Relaxed structures: Fm-3m CoSi2(111) on P-6m2 WC(11-20)

7 cells of CoSi2(111) on 6 of WC(11-20), with [12-3] along [1-103]; the film is strained by +1.3% and −1.2% in the plane and +0.1% along its normal. The learned potential PET-MAD placed the film on the substrate, for up to three pairs of terminations. DFT then relaxed up to 6 Å on each side of the interface, with the rest of the substrate held and the rest of the film rigid, and the same atoms of each slab alone.

The interface (48 C, 28 Co, 56 Si and 48 W atoms), relaxed in r2SCAN+rVV10:
180
Lattice="8.4986 5.0315 0 -8.4986 5.0315 0 0 0 35.84" pbc="T T F"
C -1.415 0.961 6.841
C 1.417 0.961 6.841
W -2.833 2.423 6.809
W 0 2.423 6.809
W 2.833 2.423 6.809
C -4.248 5.992 6.841
C -1.416 5.992 6.841
C 1.417 5.992 6.841
C 4.25 5.992 6.841
W -2.833 7.454 6.809
W 0 7.454 6.809
W 2.833 7.454 6.809
W 0.001 0.006 8.106
C -4.25 3.365 8.137
C -1.417 3.365 8.137
C 1.415 3.365 8.137
C 4.248 3.365 8.137
W -5.665 5.037 8.106
W -2.832 5.037 8.106
W 0.001 5.037 8.106
W 2.834 5.037 8.106
W 5.667 5.038 8.106
C -1.417 8.396 8.137
C 1.415 8.396 8.137
W -2.833 2.526 9.607
W 0 2.526 9.607
W 2.833 2.526 9.607
C -7.084 5.867 9.607
C -4.251 5.867 9.607
C -1.418 5.867 9.607
C 1.415 5.867 9.607
C 4.248 5.867 9.607
C 7.08 5.867 9.607
W -2.833 7.557 9.607
W 0 7.557 9.607
W 2.833 7.557 9.607
W 0.001 0 11.051
C -4.252 3.351 11.056
C -1.419 3.351 11.056
C 1.414 3.351 11.056
C 4.247 3.351 11.056
W -5.665 5.031 11.051
W -2.832 5.031 11.051
W 0.001 5.031 11.051
W 2.834 5.031 11.051
W 5.667 5.031 11.051
C -1.419 8.382 11.056
C 1.414 8.382 11.056
C -1.415 0.839 12.502
W -2.833 2.517 12.516
W -0.001 2.515 12.508
W 2.832 2.514 12.516
C -7.081 5.868 12.508
C -4.25 5.867 12.507
C -1.418 5.875 12.498
C 1.417 5.879 12.494
C 4.248 5.876 12.494
W -2.835 7.548 12.515
W 0 7.553 12.516
W 2.833 7.555 12.519
W -0.002 5.047 13.934
W 2.832 5.036 13.928
W 5.665 5.032 13.938
W 0.002 0.007 13.96
C 4.247 3.348 13.969
C -4.25 3.353 13.989
C -1.419 3.353 13.965
C 1.414 3.354 13.956
W -5.662 5.037 13.974
W -2.834 5.035 13.95
C -1.42 8.385 13.966
C 1.423 8.4 13.981
W -2.832 2.494 15.445
W -0.006 2.509 15.421
W 2.818 2.515 15.439
C -7.065 5.865 15.439
C -4.237 5.87 15.432
C -1.408 5.907 15.395
C 1.399 5.908 15.385
C 4.246 5.883 15.387
C 7.074 5.869 15.41
W -2.844 7.54 15.447
W 0 7.573 15.423
W 2.836 7.564 15.459
W 2.811 5.027 16.738
W 0.015 0.046 16.842
C -1.371 3.352 16.823
C 1.339 3.431 16.751
C 4.205 3.468 16.788
W -2.783 4.977 16.77
W -0.003 5.01 16.769
W 5.636 4.965 16.794
C -1.381 8.465 16.756
C -4.234 3.38 16.913
W -5.602 5.072 16.902
C 1.444 8.512 16.928
Si 2.648 7.434 18.093
Si -2.36 2.104 18.17
Co -0.146 2.75 18.247
Si 1.57 1.428 18.513
Si -1.072 8.371 18.582
Si 3.984 4.051 18.712
Si -3.564 5.824 18.816
Co -3.995 3.533 18.906
Co 1.14 9.075 18.965
Si 0.171 4.807 19.144
Co 2.243 5.548 19.221
Co 5.996 5.045 19.286
Co -1.425 6.261 19.274
Co 3.402 2.038 19.57
Si -0.432 0.681 19.838
Si -1.998 4.107 19.953
Si 4.259 6.428 19.988
Si 0.671 7.092 20.011
Si 1.821 3.449 20.097
Si -5.508 4.882 20.065
Si -2.953 7.854 20.126
Si 1.021 9.199 21.442
Si -3.916 3.486 21.474
Si -0.203 2.797 21.633
Si 5.869 4.953 21.586
Si 2.248 5.664 21.564
Si -1.424 6.374 21.587
Si 3.462 2.074 21.763
Co -0.539 0.657 22.137
Co -1.866 4.171 22.214
Co 1.793 3.513 22.321
Co -5.485 4.93 22.309
Co 4.261 6.416 22.28
Co 0.614 7.098 22.29
Co -2.999 7.85 22.353
Si 1.418 1.353 23.118
Si -2.202 2.054 23.089
Si 3.85 4.273 23.088
Si 0.174 4.973 23.085
Si -3.423 5.662 23.081
Si 2.629 7.83 23.084
Si -0.958 8.602 23.063
Si -0.608 0.65 24.603
Si 1.82 3.525 24.603
Si -1.823 4.244 24.603
Si -5.465 4.963 24.603
Si 4.248 6.4 24.603
Si 0.606 7.119 24.603
Si -3.037 7.838 24.603
Co 1.423 1.386 25.37
Co -2.219 2.105 25.37
Co 3.851 4.261 25.37
Co 0.209 4.98 25.37
Co -3.433 5.699 25.37
Co 2.637 7.855 25.37
Co -1.005 8.574 25.37
Si 3.457 2.12 26.145
Si -0.185 2.839 26.145
Si -3.827 3.558 26.145
Si 5.886 4.995 26.145
Si 2.243 5.714 26.145
Si -1.399 6.433 26.145
Si 1.029 9.308 26.145
Si 1.42 1.383 27.668
Si -2.222 2.101 27.668
Si 3.848 4.258 27.668
Si 0.206 4.976 27.668
Si -3.436 5.695 27.668
Si 2.634 7.852 27.668
Si -1.008 8.57 27.668
Co 3.449 2.112 28.443
Co -0.193 2.831 28.443
Co -3.835 3.55 28.443
Co 5.878 4.987 28.443
Co 2.236 5.706 28.443
Co -1.407 6.425 28.443
Co 1.021 9.3 28.443
Si -0.591 0.691 29.063
Si 1.838 3.566 29.063
Si -1.805 4.285 29.063
Si -5.447 5.003 29.063
Si 4.266 6.441 29.063
Si 0.624 7.16 29.063
Si -3.019 7.878 29.063

The strained slab of Fm-3m CoSi2(111) alone (28 Co and 56 Si atoms), relaxed in r2SCAN+rVV10:
84
Lattice="8.4986 5.0315 0 -8.4986 5.0315 0 0 0 24" pbc="T T F"
Si 1.279 1.231 6.768
Si -2.363 1.949 6.768
Si 3.707 4.106 6.768
Si 0.065 4.824 6.768
Si -3.577 5.543 6.768
Si 2.493 7.7 6.768
Si -1.149 8.418 6.768
Co 3.309 1.962 7.422
Co -0.333 2.681 7.422
Co -3.975 3.4 7.422
Co 5.737 4.837 7.422
Co 2.095 5.556 7.422
Co -1.547 6.275 7.422
Co 0.881 9.15 7.422
Si -0.736 0.537 8.181
Si 1.692 3.412 8.181
Si -1.95 4.131 8.181
Si -5.592 4.85 8.181
Si 4.12 6.287 8.181
Si 0.478 7.006 8.181
Si -3.164 7.725 8.181
Si 3.301 1.975 9.702
Si -0.342 2.694 9.702
Si -3.984 3.413 9.702
Si 5.729 4.851 9.702
Si 2.087 5.569 9.702
Si -1.556 6.288 9.702
Si 0.872 9.163 9.702
Co -0.743 0.548 10.477
Co 1.685 3.423 10.477
Co -1.957 4.142 10.477
Co -5.599 4.86 10.477
Co 4.114 6.298 10.477
Co 0.471 7.017 10.477
Co -3.171 7.736 10.477
Si 1.288 1.282 11.224
Si -2.355 2 11.224
Si 3.716 4.157 11.224
Si 0.074 4.875 11.224
Si -3.569 5.594 11.224
Si 2.502 7.751 11.224
Si -1.141 8.469 11.224
Si -0.742 0.557 12.763
Si 1.686 3.432 12.763
Si -1.956 4.151 12.763
Si -5.598 4.869 12.763
Si 4.114 6.307 12.763
Si 0.472 7.026 12.763
Si -3.17 7.745 12.763
Co 1.289 1.293 13.53
Co -2.353 2.012 13.53
Co 3.717 4.168 13.53
Co 0.075 4.887 13.53
Co -3.567 5.606 13.53
Co 2.503 7.762 13.53
Co -1.139 8.481 13.53
Si 3.324 2.027 14.304
Si -0.319 2.746 14.304
Si -3.961 3.465 14.304
Si 5.752 4.902 14.304
Si 2.11 5.621 14.304
Si -1.533 6.34 14.304
Si 0.895 9.215 14.304
Si 1.286 1.289 15.828
Si -2.356 2.008 15.828
Si 3.715 4.164 15.828
Si 0.072 4.883 15.828
Si -3.57 5.602 15.828
Si 2.5 7.758 15.828
Si -1.142 8.477 15.828
Co 3.316 2.019 16.603
Co -0.326 2.738 16.603
Co -3.969 3.457 16.603
Co 5.744 4.894 16.603
Co 2.102 5.613 16.603
Co -1.54 6.332 16.603
Co 0.888 9.207 16.603
Si -0.724 0.597 17.223
Si 1.704 3.473 17.223
Si -1.938 4.191 17.223
Si -5.581 4.91 17.223
Si 4.132 6.348 17.223
Si 0.49 7.066 17.223
Si -3.152 7.785 17.223
